Relaxed structures from a DFT study of an adlayer of CH3 on Rh(111)

They can include metastable forms and reference structures, such as a clean host or a free molecule. Learned potentials proposed many of the starting structures, and made any amorphous part.

A slab (C6H18Rh64), relaxed in rev-vdW-DF2 with the first 32 atoms held:
88
Lattice="10.7803 0 0 -5.3901 9.336 0 0 0 22.5" pbc="T T F"
Rh 0 1.556 6
Rh 2.695 1.556 6
Rh 5.39 1.556 6
Rh 8.085 1.556 6
Rh -1.347 3.89 6
Rh 1.347 3.89 6
Rh 4.043 3.89 6
Rh 6.738 3.89 6
Rh -2.695 6.224 6
Rh 0 6.224 6
Rh 2.695 6.224 6
Rh 5.39 6.224 6
Rh -4.043 8.558 6
Rh -1.348 8.558 6
Rh 1.348 8.558 6
Rh 4.043 8.558 6
Rh 1.347 0.778 8.2
Rh 4.043 0.778 8.2
Rh 6.738 0.778 8.2
Rh 9.433 0.778 8.2
Rh 0 3.112 8.2
Rh 2.695 3.112 8.2
Rh 5.39 3.112 8.2
Rh 8.085 3.112 8.2
Rh -1.347 5.446 8.2
Rh 1.347 5.446 8.2
Rh 4.043 5.446 8.2
Rh 6.738 5.446 8.2
Rh -2.695 7.78 8.2
Rh 0 7.78 8.2
Rh 2.695 7.78 8.2
Rh 5.39 7.78 8.2
Rh 2.689 0.013 10.37
Rh 5.389 0.004 10.357
Rh 8.089 0.005 10.387
Rh 1.348 2.336 10.395
Rh 4.033 2.339 10.388
Rh 6.739 2.33 10.374
Rh 9.423 2.33 10.371
Rh -0.002 4.666 10.364
Rh 2.699 4.664 10.378
Rh 5.376 4.66 10.376
Rh 8.076 4.675 10.365
Rh -4.043 7.002 10.373
Rh -1.355 6.997 10.381
Rh 1.348 7.005 10.363
Rh 4.034 7.01 10.39
Rh 5.379 9.331 10.368
Rh 5.374 1.544 12.517
Rh -0.021 1.561 12.511
Rh -1.369 3.883 12.504
Rh 6.733 3.9 12.506
Rh 2.689 6.234 12.549
Rh 5.383 6.224 12.508
Rh -4.041 8.556 12.513
Rh -1.346 8.554 12.512
Rh 1.331 8.59 12.514
Rh 2.676 1.537 12.638
Rh 1.335 3.882 12.567
Rh 4.065 3.882 12.648
Rh -2.704 6.223 12.649
Rh -0.02 6.241 12.566
Rh 4.049 8.554 12.645
Rh 8.068 1.577 12.652
C 1.289 5.489 14.208
H 1.261 4.449 14.63
H 0.403 6.02 14.647
H 2.194 5.979 14.644
C 2.414 1.143 14.676
C 7.837 1.934 14.698
C 4.343 3.962 14.716
C -2.726 6.203 14.734
C 4.169 8.372 14.722
H 1.981 0.148 14.883
H 7.449 2.942 14.921
H 5.064 3.194 15.032
H 4.711 4.954 15.022
H 4.633 7.417 15.014
H 3.412 1.203 15.134
H 7.143 1.179 15.099
H 1.749 1.913 15.097
H -2.187 5.314 15.096
H 7.013 6.171 15.09
H -2.235 7.116 15.105
H 3.15 8.432 15.132
H 4.777 9.204 15.107
H 8.832 1.82 15.151
H 3.37 3.765 15.187

A slab (C7H21Rh64), relaxed in rev-vdW-DF2 with the first 32 atoms held:
92
Lattice="10.7803 0 0 -5.3901 9.336 0 0 0 22.5" pbc="T T F"
Rh 0 1.556 6
Rh 2.695 1.556 6
Rh 5.39 1.556 6
Rh 8.085 1.556 6
Rh -1.347 3.89 6
Rh 1.347 3.89 6
Rh 4.043 3.89 6
Rh 6.738 3.89 6
Rh -2.695 6.224 6
Rh 0 6.224 6
Rh 2.695 6.224 6
Rh 5.39 6.224 6
Rh -4.043 8.558 6
Rh -1.348 8.558 6
Rh 1.348 8.558 6
Rh 4.043 8.558 6
Rh 1.347 0.778 8.2
Rh 4.043 0.778 8.2
Rh 6.738 0.778 8.2
Rh 9.433 0.778 8.2
Rh 0 3.112 8.2
Rh 2.695 3.112 8.2
Rh 5.39 3.112 8.2
Rh 8.085 3.112 8.2
Rh -1.347 5.446 8.2
Rh 1.347 5.446 8.2
Rh 4.043 5.446 8.2
Rh 6.738 5.446 8.2
Rh -2.695 7.78 8.2
Rh 0 7.78 8.2
Rh 2.695 7.78 8.2
Rh 5.39 7.78 8.2
Rh 6.736 2.335 10.349
Rh 2.695 0.013 10.371
Rh 10.766 0 10.371
Rh -1.35 2.344 10.37
Rh 1.35 2.341 10.387
Rh 4.031 2.339 10.384
Rh -2.696 4.676 10.385
Rh -0.008 4.667 10.38
Rh 2.694 4.67 10.378
Rh 5.378 4.668 10.37
Rh -4.04 6.997 10.374
Rh -1.35 6.995 10.38
Rh 1.341 7.008 10.379
Rh 4.032 7.009 10.385
Rh 0.001 9.335 10.372
Rh 2.691 9.331 10.384
Rh -0.012 1.555 12.504
Rh 5.38 1.571 12.508
Rh 8.067 1.558 12.498
Rh 6.737 3.894 12.503
Rh 5.38 6.232 12.509
Rh -4.05 8.566 12.504
Rh -1.365 8.563 12.505
Rh 2.682 1.55 12.642
Rh -1.376 3.855 12.65
Rh 1.348 3.883 12.558
Rh 4.078 3.898 12.642
Rh -2.717 6.24 12.647
Rh -0.027 6.229 12.556
Rh 2.691 6.245 12.55
Rh 4.048 8.566 12.649
Rh 1.308 8.6 12.65
C 1.325 5.465 14.198
H 1.318 4.431 14.628
H 0.436 5.986 14.636
H 2.224 5.976 14.627
C 2.596 1.284 14.712
C -1.4 3.42 14.695
C 4.463 4.135 14.685
C -2.963 6.442 14.711
C 4.274 8.683 14.722
C 0.868 8.85 14.681
H 4.755 5.167 14.942
H -0.171 8.578 14.931
H 2.241 0.277 14.979
H 6.437 0.555 14.995
H -0.658 2.649 14.961
H 8.381 3.076 15.007
H 5.263 3.449 15.006
H -3.685 7.231 14.97
H 5.318 8.892 15.001
H 9.017 0.15 15.103
H 3.61 1.431 15.112
H 1.911 2.034 15.138
H 7.462 5.48 15.109
H -1.983 6.692 15.149
H 3.528 3.875 15.203
H -1.161 4.361 15.211
H 3.97 7.717 15.154
H 1.563 8.183 15.212

A slab (C7H21Rh64), relaxed in rev-vdW-DF2 with the first 32 atoms held:
92
Lattice="10.7803 0 0 -5.3901 9.336 0 0 0 22.5" pbc="T T F"
Rh 0 1.556 6
Rh 2.695 1.556 6
Rh 5.39 1.556 6
Rh 8.085 1.556 6
Rh -1.347 3.89 6
Rh 1.347 3.89 6
Rh 4.043 3.89 6
Rh 6.738 3.89 6
Rh -2.695 6.224 6
Rh 0 6.224 6
Rh 2.695 6.224 6
Rh 5.39 6.224 6
Rh -4.043 8.558 6
Rh -1.348 8.558 6
Rh 1.348 8.558 6
Rh 4.043 8.558 6
Rh 1.347 0.778 8.2
Rh 4.043 0.778 8.2
Rh 6.738 0.778 8.2
Rh 9.433 0.778 8.2
Rh 0 3.112 8.2
Rh 2.695 3.112 8.2
Rh 5.39 3.112 8.2
Rh 8.085 3.112 8.2
Rh -1.347 5.446 8.2
Rh 1.347 5.446 8.2
Rh 4.043 5.446 8.2
Rh 6.738 5.446 8.2
Rh -2.695 7.78 8.2
Rh 0 7.78 8.2
Rh 2.695 7.78 8.2
Rh 5.39 7.78 8.2
Rh 8.081 0.002 10.348
Rh 5.383 -0.001 10.388
Rh -1.35 2.341 10.388
Rh 1.34 2.339 10.369
Rh 4.039 2.331 10.366
Rh 6.738 2.335 10.359
Rh -0.018 4.667 10.373
Rh 2.698 4.67 10.364
Rh 5.389 4.684 10.375
Rh 8.081 4.665 10.385
Rh -1.345 7.004 10.38
Rh 1.343 7.006 10.361
Rh 4.044 7.002 10.391
Rh 6.734 7.004 10.383
Rh -2.689 9.329 10.376
Rh 5.387 9.335 10.36
Rh 5.362 1.55 12.537
Rh -0.005 1.581 12.544
Rh 2.679 1.557 12.549
Rh 1.342 3.904 12.543
Rh 4.045 3.888 12.548
Rh 6.734 3.9 12.542
Rh -2.703 6.231 12.508
Rh -0.017 6.224 12.542
Rh 2.707 6.214 12.54
Rh -4.043 8.554 12.535
Rh 8.093 1.547 12.551
Rh 1.342 8.583 12.557
Rh 4.015 8.557 12.562
Rh -1.39 3.889 12.655
Rh 5.395 6.26 12.655
Rh -1.328 8.535 12.657
C 8.087 0 14.232
C 1.311 0.834 14.209
C 5.338 3.078 14.21
C 1.38 5.452 14.206
H 0.396 1.33 14.626
H 5.363 2.036 14.625
H 6.219 3.614 14.636
H 0.473 5.944 14.634
H 2.265 5.998 14.624
H -4.056 9.137 14.633
H 8.067 1.032 14.663
H 2.181 1.375 14.657
H 4.434 3.562 14.659
C -1.54 3.903 14.738
H 1.413 4.426 14.651
C 5.449 6.38 14.74
C -1.28 8.421 14.743
H 1.81 8.801 14.659
H 3.599 8.836 14.67
H 8.42 3.261 15.092
H -1.72 4.934 15.084
H 6.419 5.995 15.091
H 5.329 7.414 15.093
H -2.095 7.766 15.09
H -0.322 8.018 15.1
H 3.973 0.094 15.161
H -0.594 3.534 15.162
H 4.636 5.767 15.159

A slab (C7H21Rh64), relaxed in rev-vdW-DF2 with the first 32 atoms held:
92
Lattice="10.7803 0 0 -5.3901 9.336 0 0 0 22.5" pbc="T T F"
Rh 0 1.556 6
Rh 2.695 1.556 6
Rh 5.39 1.556 6
Rh 8.085 1.556 6
Rh -1.347 3.89 6
Rh 1.347 3.89 6
Rh 4.043 3.89 6
Rh 6.738 3.89 6
Rh -2.695 6.224 6
Rh 0 6.224 6
Rh 2.695 6.224 6
Rh 5.39 6.224 6
Rh -4.043 8.558 6
Rh -1.348 8.558 6
Rh 1.348 8.558 6
Rh 4.043 8.558 6
Rh 1.347 0.778 8.2
Rh 4.043 0.778 8.2
Rh 6.738 0.778 8.2
Rh 9.433 0.778 8.2
Rh 0 3.112 8.2
Rh 2.695 3.112 8.2
Rh 5.39 3.112 8.2
Rh 8.085 3.112 8.2
Rh -1.347 5.446 8.2
Rh 1.347 5.446 8.2
Rh 4.043 5.446 8.2
Rh 6.738 5.446 8.2
Rh -2.695 7.78 8.2
Rh 0 7.78 8.2
Rh 2.695 7.78 8.2
Rh 5.39 7.78 8.2
Rh -0.003 0.021 10.376
Rh 2.701 0.004 10.372
Rh 5.385 0.003 10.403
Rh 8.069 0.002 10.371
Rh -1.348 2.34 10.388
Rh 1.337 2.34 10.389
Rh 4.043 2.327 10.372
Rh 6.728 2.327 10.368
Rh -2.687 4.662 10.377
Rh -0.006 4.665 10.388
Rh 2.674 4.662 10.375
Rh 5.383 4.676 10.366
Rh -1.347 7.015 10.369
Rh 1.337 7.016 10.37
Rh 4.041 7.006 10.369
Rh 6.729 7.001 10.368
Rh 2.68 1.564 12.515
Rh 8.07 1.567 12.508
Rh 4.027 3.908 12.499
Rh 6.722 3.896 12.502
Rh -2.711 6.225 12.506
Rh -0.009 6.233 12.507
Rh 2.683 6.226 12.502
Rh -4.058 8.565 12.504
Rh 4.043 8.566 12.505
Rh -0.02 1.552 12.648
Rh 5.38 1.589 12.632
Rh 1.362 8.547 12.641
Rh -1.384 8.555 12.632
Rh -1.375 3.913 12.656
Rh 1.352 3.899 12.652
Rh 5.379 6.229 12.654
C -0.16 1.078 14.682
C 5.377 2.081 14.671
C 1.772 4.098 14.692
C -1.804 4.304 14.667
C 5.34 6.237 14.736
C 1.719 8.297 14.691
C -1.885 8.397 14.663
H 10.057 0.151 14.885
H 5.911 3.019 14.898
H 2.848 4.032 14.919
H -2.324 5.261 14.852
H 2.341 7.416 14.917
H -2.969 8.351 14.864
H 4.34 2.171 15.029
H 1.391 5.068 15.048
H 0.863 0.966 15.076
H 8.353 3.485 15.059
H 6.117 5.555 15.113
H 4.354 5.9 15.091
H 5.534 7.256 15.104
H -1.416 7.485 15.063
H 2.229 9.196 15.07
H 5.882 1.246 15.175
H -0.669 1.921 15.169
H 1.245 3.274 15.192
H -0.831 4.325 15.176
H 0.737 8.183 15.169
H -1.468 9.287 15.153

A slab (C7H21Rh64), relaxed in rev-vdW-DF2 with the first 32 atoms held:
92
Lattice="10.7803 0 0 -5.3901 9.336 0 0 0 22.5" pbc="T T F"
Rh 0 1.556 6
Rh 2.695 1.556 6
Rh 5.39 1.556 6
Rh 8.085 1.556 6
Rh -1.347 3.89 6
Rh 1.347 3.89 6
Rh 4.043 3.89 6
Rh 6.738 3.89 6
Rh -2.695 6.224 6
Rh 0 6.224 6
Rh 2.695 6.224 6
Rh 5.39 6.224 6
Rh -4.043 8.558 6
Rh -1.348 8.558 6
Rh 1.348 8.558 6
Rh 4.043 8.558 6
Rh 1.347 0.778 8.2
Rh 4.043 0.778 8.2
Rh 6.738 0.778 8.2
Rh 9.433 0.778 8.2
Rh 0 3.112 8.2
Rh 2.695 3.112 8.2
Rh 5.39 3.112 8.2
Rh 8.085 3.112 8.2
Rh -1.347 5.446 8.2
Rh 1.347 5.446 8.2
Rh 4.043 5.446 8.2
Rh 6.738 5.446 8.2
Rh -2.695 7.78 8.2
Rh 0 7.78 8.2
Rh 2.695 7.78 8.2
Rh 5.39 7.78 8.2
Rh 6.736 2.335 10.349
Rh 2.695 0.013 10.371
Rh 10.766 0 10.371
Rh -1.35 2.345 10.37
Rh 1.35 2.341 10.386
Rh 4.031 2.339 10.384
Rh -2.696 4.676 10.384
Rh -0.008 4.667 10.38
Rh 2.694 4.67 10.378
Rh 5.378 4.667 10.37
Rh -4.04 6.997 10.373
Rh -1.349 6.995 10.381
Rh 1.342 7.008 10.378
Rh 4.032 7.008 10.385
Rh 0.002 9.335 10.372
Rh 2.691 9.331 10.384
Rh -0.012 1.555 12.504
Rh 5.38 1.571 12.507
Rh 8.067 1.557 12.498
Rh 6.737 3.895 12.502
Rh 2.691 6.245 12.55
Rh 5.38 6.232 12.509
Rh -4.051 8.566 12.503
Rh -1.365 8.563 12.504
Rh 2.682 1.551 12.642
Rh -1.376 3.856 12.649
Rh 1.348 3.883 12.557
Rh 4.078 3.898 12.641
Rh -2.717 6.24 12.646
Rh -0.027 6.229 12.555
Rh 4.048 8.565 12.649
Rh 1.308 8.6 12.65
C 1.325 5.464 14.198
H 1.32 4.431 14.63
H 0.435 5.985 14.636
H 2.223 5.976 14.627
C 2.591 1.291 14.712
C -1.399 3.421 14.695
C 4.465 4.133 14.685
C -2.962 6.442 14.711
C 4.273 8.679 14.721
C 0.869 8.852 14.681
H 4.764 5.163 14.941
H -0.171 8.586 14.932
H 2.239 0.283 14.981
H 6.445 0.557 14.994
H -0.655 2.653 14.962
H 8.383 3.073 15.007
H 5.261 3.442 15.005
H -3.675 7.239 14.97
H 5.318 8.884 15
H 9.019 0.149 15.102
H 3.604 1.443 15.114
H 1.903 2.039 15.135
H 7.452 5.484 15.107
H -1.979 6.68 15.148
H 3.529 3.879 15.203
H -1.164 4.363 15.21
H 3.964 7.715 15.154
H 1.561 8.182 15.212

A slab (C8H24Rh64), relaxed in rev-vdW-DF2 with the first 32 atoms held:
96
Lattice="10.7803 0 0 -5.3901 9.336 0 0 0 22.5" pbc="T T F"
Rh 0 1.556 6
Rh 2.695 1.556 6
Rh 5.39 1.556 6
Rh 8.085 1.556 6
Rh -1.347 3.89 6
Rh 1.347 3.89 6
Rh 4.043 3.89 6
Rh 6.738 3.89 6
Rh -2.695 6.224 6
Rh 0 6.224 6
Rh 2.695 6.224 6
Rh 5.39 6.224 6
Rh -4.043 8.558 6
Rh -1.348 8.558 6
Rh 1.348 8.558 6
Rh 4.043 8.558 6
Rh 1.347 0.778 8.2
Rh 4.043 0.778 8.2
Rh 6.738 0.778 8.2
Rh 9.433 0.778 8.2
Rh 0 3.112 8.2
Rh 2.695 3.112 8.2
Rh 5.39 3.112 8.2
Rh 8.085 3.112 8.2
Rh -1.347 5.446 8.2
Rh 1.347 5.446 8.2
Rh 4.043 5.446 8.2
Rh 6.738 5.446 8.2
Rh -2.695 7.78 8.2
Rh 0 7.78 8.2
Rh 2.695 7.78 8.2
Rh 5.39 7.78 8.2
Rh 5.385 0.012 10.372
Rh 8.084 0.007 10.386
Rh 1.342 2.346 10.372
Rh 4.041 2.341 10.386
Rh 6.73 2.331 10.386
Rh 9.419 2.332 10.372
Rh -2.7 4.68 10.372
Rh -0.002 4.675 10.386
Rh 2.688 4.665 10.386
Rh 5.377 4.666 10.372
Rh -4.044 7.009 10.386
Rh -1.355 6.999 10.386
Rh 1.334 7 10.372
Rh 4.037 7.014 10.372
Rh -2.708 9.334 10.372
Rh 5.383 9.333 10.386
Rh -0.024 1.557 12.5
Rh 2.682 1.576 12.5
Rh -1.361 3.91 12.5
Rh 6.713 3.891 12.5
Rh 2.671 6.225 12.5
Rh 5.377 6.244 12.5
Rh -1.372 8.559 12.5
Rh 1.334 8.578 12.501
Rh 5.362 1.543 12.641
Rh 8.081 1.586 12.641
Rh 1.32 3.877 12.641
Rh 4.039 3.92 12.641
Rh -2.723 6.211 12.642
Rh -0.004 6.254 12.641
Rh 4.014 8.545 12.641
Rh -4.046 8.587 12.641
C 5.096 1.219 14.689
C 8.224 1.975 14.69
C 1.055 3.555 14.69
C 4.186 4.306 14.69
C -2.989 5.888 14.69
C 0.14 6.641 14.69
C 3.748 8.224 14.69
C -3.902 8.974 14.691
H 5.58 0.283 15.004
H 0.981 0.573 14.969
H 4.032 1.192 14.967
H 9.276 2.026 15.006
H 1.54 2.62 15.005
H 7.712 2.908 14.968
H -0.008 3.528 14.968
H 5.238 4.351 15.005
H -2.504 4.953 15.005
H 3.679 5.241 14.97
H 6.728 5.861 14.968
H 1.192 6.691 15.006
H 4.233 7.289 15.005
H -0.372 7.574 14.969
H 2.684 8.198 14.968
H -2.849 9.02 15.006
H 7.731 1.128 15.181
H 5.581 2.07 15.182
H 3.689 3.46 15.181
H 1.54 4.407 15.182
H -0.354 5.794 15.181
H -2.504 6.739 15.182
H -4.398 8.129 15.181
H 4.233 9.076 15.182

A slab (C8H24Rh64), relaxed in rev-vdW-DF2 with the first 32 atoms held:
96
Lattice="10.7803 0 0 -5.3901 9.336 0 0 0 22.5" pbc="T T F"
Rh 0 1.556 6
Rh 2.695 1.556 6
Rh 5.39 1.556 6
Rh 8.085 1.556 6
Rh -1.347 3.89 6
Rh 1.347 3.89 6
Rh 4.043 3.89 6
Rh 6.738 3.89 6
Rh -2.695 6.224 6
Rh 0 6.224 6
Rh 2.695 6.224 6
Rh 5.39 6.224 6
Rh -4.043 8.558 6
Rh -1.348 8.558 6
Rh 1.348 8.558 6
Rh 4.043 8.558 6
Rh 1.347 0.778 8.2
Rh 4.043 0.778 8.2
Rh 6.738 0.778 8.2
Rh 9.433 0.778 8.2
Rh 0 3.112 8.2
Rh 2.695 3.112 8.2
Rh 5.39 3.112 8.2
Rh 8.085 3.112 8.2
Rh -1.347 5.446 8.2
Rh 1.347 5.446 8.2
Rh 4.043 5.446 8.2
Rh 6.738 5.446 8.2
Rh -2.695 7.78 8.2
Rh 0 7.78 8.2
Rh 2.695 7.78 8.2
Rh 5.39 7.78 8.2
Rh 5.391 -0.001 10.364
Rh 8.082 0.013 10.372
Rh 10.772 0.005 10.394
Rh 1.348 2.334 10.364
Rh 4.039 2.347 10.372
Rh 6.729 2.339 10.394
Rh 9.42 2.33 10.372
Rh -2.694 4.668 10.364
Rh -0.003 4.681 10.372
Rh 2.687 4.673 10.394
Rh 5.378 4.664 10.372
Rh -4.046 7.015 10.372
Rh -1.356 7.007 10.394
Rh 1.335 6.998 10.372
Rh 4.043 7.002 10.364
Rh -2.708 9.332 10.372
Rh -0.014 1.554 12.542
Rh 2.695 1.556 12.532
Rh 5.385 1.569 12.542
Rh -1.347 3.89 12.532
Rh 1.343 3.903 12.542
Rh 6.724 3.888 12.542
Rh -2.7 6.237 12.542
Rh 2.681 6.222 12.542
Rh 5.39 6.224 12.532
Rh -1.362 8.556 12.542
Rh 1.348 8.558 12.532
Rh 4.037 8.571 12.542
Rh 8.042 1.581 12.661
Rh 4 3.914 12.661
Rh -0.043 6.249 12.661
Rh -4.085 8.583 12.661
C 4.045 0.776 14.195
C 0.003 3.11 14.196
C 6.74 5.444 14.195
C 2.698 7.778 14.196
H 3.156 1.29 14.633
H 4.937 1.296 14.623
H -0.001 2.078 14.623
H -0.886 3.623 14.633
H 0.895 3.63 14.623
H 6.736 4.412 14.623
H -3.148 5.963 14.623
H 5.851 5.957 14.633
H 2.694 6.746 14.623
H 1.809 8.291 14.633
H 3.59 8.298 14.623
H -1.349 9.08 14.623
C 7.923 1.649 14.747
C 3.882 3.982 14.747
C -0.161 6.317 14.747
C -4.204 8.65 14.747
H 1.179 0.35 15.116
H 7.023 1.138 15.116
H 8.811 1.137 15.149
H 7.916 2.685 15.116
H 2.981 3.472 15.116
H 4.769 3.47 15.149
H 3.875 5.018 15.116
H -1.063 5.807 15.116
H 0.725 5.804 15.149
H -0.168 7.353 15.116
H -3.316 8.137 15.149
H 5.676 8.139 15.116

A slab (C8H24Rh64), relaxed in rev-vdW-DF2 with the first 32 atoms held:
96
Lattice="10.7803 0 0 -5.3901 9.336 0 0 0 22.5" pbc="T T F"
Rh 0 1.556 6
Rh 2.695 1.556 6
Rh 5.39 1.556 6
Rh 8.085 1.556 6
Rh -1.347 3.89 6
Rh 1.347 3.89 6
Rh 4.043 3.89 6
Rh 6.738 3.89 6
Rh -2.695 6.224 6
Rh 0 6.224 6
Rh 2.695 6.224 6
Rh 5.39 6.224 6
Rh -4.043 8.558 6
Rh -1.348 8.558 6
Rh 1.348 8.558 6
Rh 4.043 8.558 6
Rh 1.347 0.778 8.2
Rh 4.043 0.778 8.2
Rh 6.738 0.778 8.2
Rh 9.433 0.778 8.2
Rh 0 3.112 8.2
Rh 2.695 3.112 8.2
Rh 5.39 3.112 8.2
Rh 8.085 3.112 8.2
Rh -1.347 5.446 8.2
Rh 1.347 5.446 8.2
Rh 4.043 5.446 8.2
Rh 6.738 5.446 8.2
Rh -2.695 7.78 8.2
Rh 0 7.78 8.2
Rh 2.695 7.78 8.2
Rh 5.39 7.78 8.2
Rh 8.086 0.007 10.387
Rh 1.342 2.325 10.369
Rh 4.031 2.344 10.371
Rh 6.734 2.333 10.38
Rh 9.422 2.328 10.377
Rh -2.695 4.678 10.381
Rh -0.007 4.679 10.372
Rh 2.687 4.669 10.375
Rh 5.382 4.669 10.365
Rh -4.04 7.01 10.392
Rh -1.362 7.003 10.402
Rh 1.331 7 10.364
Rh 4.042 7.018 10.364
Rh -2.715 9.325 10.38
Rh -0.01 9.334 10.355
Rh 5.383 9.334 10.403
Rh -0.025 1.547 12.543
Rh 2.689 1.558 12.543
Rh 5.368 1.57 12.534
Rh -1.356 3.901 12.534
Rh 1.347 3.893 12.543
Rh 6.711 3.895 12.497
Rh 2.684 6.218 12.488
Rh 5.369 6.233 12.497
Rh -1.367 8.542 12.546
Rh 1.335 8.567 12.493
Rh -2.723 6.199 12.642
Rh 0.009 6.256 12.646
Rh 3.993 8.554 12.628
Rh 8.023 1.582 12.654
Rh 4.028 3.933 12.652
Rh -4.091 8.559 12.669
C 4.065 0.832 14.197
C 0.032 3.14 14.2
H 3.152 1.303 14.637
H 4.929 1.374 14.649
H 0.023 2.106 14.621
H 0.931 3.647 14.635
H -0.849 3.66 14.639
C 3.43 8.236 14.623
H -1.29 9.123 14.597
C 7.683 1.88 14.697
C 4.053 4.121 14.729
C -3.021 5.782 14.676
C 0.31 6.417 14.709
H 2.349 8.305 14.82
C -4.185 8.687 14.752
H 7.189 2.837 14.928
H -2.599 4.812 14.974
H 3.93 5.169 15.041
H 6.694 5.804 14.95
H 1.331 6.109 14.981
H 3.789 7.256 14.971
H 0.793 0.314 15.086
H 7.069 1.058 15.091
H 5.017 3.747 15.109
H 0.15 7.449 15.056
H 5.962 7.877 15.128
H 8.666 1.857 15.189
H 3.234 3.524 15.159
H -0.419 5.757 15.198
H -2.489 6.587 15.2
H -3.172 8.572 15.154
H 3.942 9.037 15.173

A slab (C8H24Rh64), relaxed in rev-vdW-DF2 with the first 32 atoms held:
96
Lattice="10.7803 0 0 -5.3901 9.336 0 0 0 22.5" pbc="T T F"
Rh 0 1.556 6
Rh 2.695 1.556 6
Rh 5.39 1.556 6
Rh 8.085 1.556 6
Rh -1.347 3.89 6
Rh 1.347 3.89 6
Rh 4.043 3.89 6
Rh 6.738 3.89 6
Rh -2.695 6.224 6
Rh 0 6.224 6
Rh 2.695 6.224 6
Rh 5.39 6.224 6
Rh -4.043 8.558 6
Rh -1.348 8.558 6
Rh 1.348 8.558 6
Rh 4.043 8.558 6
Rh 1.347 0.778 8.2
Rh 4.043 0.778 8.2
Rh 6.738 0.778 8.2
Rh 9.433 0.778 8.2
Rh 0 3.112 8.2
Rh 2.695 3.112 8.2
Rh 5.39 3.112 8.2
Rh 8.085 3.112 8.2
Rh -1.347 5.446 8.2
Rh 1.347 5.446 8.2
Rh 4.043 5.446 8.2
Rh 6.738 5.446 8.2
Rh -2.695 7.78 8.2
Rh 0 7.78 8.2
Rh 2.695 7.78 8.2
Rh 5.39 7.78 8.2
Rh 2.696 0 10.364
Rh 5.387 0.013 10.372
Rh 8.077 0.005 10.394
Rh -1.347 2.334 10.364
Rh 1.344 2.347 10.373
Rh 4.034 2.339 10.394
Rh 6.725 2.331 10.373
Rh -2.699 4.681 10.372
Rh -0.008 4.673 10.394
Rh 2.683 4.665 10.372
Rh 5.391 4.668 10.364
Rh -1.36 6.999 10.372
Rh 1.348 7.001 10.364
Rh 4.039 7.015 10.372
Rh 6.729 7.007 10.394
Rh 5.378 9.333 10.372
Rh 0 1.556 12.533
Rh 2.69 1.57 12.542
Rh 8.071 1.554 12.542
Rh -1.353 3.904 12.541
Rh 4.028 3.888 12.542
Rh 6.738 3.89 12.533
Rh -0.015 6.222 12.542
Rh 2.695 6.224 12.533
Rh 5.385 6.237 12.542
Rh -4.057 8.556 12.542
Rh -1.348 8.558 12.533
Rh 1.343 8.571 12.542
Rh 5.348 1.581 12.662
Rh 1.304 3.915 12.662
Rh -2.738 6.249 12.662
Rh 4 8.582 12.662
C 1.349 0.776 14.196
C 8.089 3.11 14.197
C 4.045 5.444 14.197
C 0.002 7.779 14.197
H 0.459 1.29 14.632
H 2.239 1.298 14.625
H 8.084 2.078 14.625
H -1.799 3.629 14.626
H 7.201 3.624 14.634
H 4.04 4.41 14.623
H 3.154 5.955 14.633
H 4.935 5.963 14.627
H -0.005 6.748 14.628
H -0.888 8.295 14.63
H 0.893 8.3 14.623
H -4.045 9.081 14.626
C 5.23 1.65 14.748
C 1.185 3.986 14.748
C -2.857 6.317 14.748
C 3.88 8.649 14.748
H 9.255 0.349 15.117
H 4.327 1.142 15.116
H 6.116 1.134 15.148
H 5.225 2.686 15.116
H 0.285 3.473 15.118
H 1.175 5.022 15.116
H -1.971 5.802 15.15
H 7.021 5.81 15.117
H -2.861 7.353 15.117
H 2.982 8.132 15.115
H 2.073 3.475 15.151
H 4.77 8.142 15.15
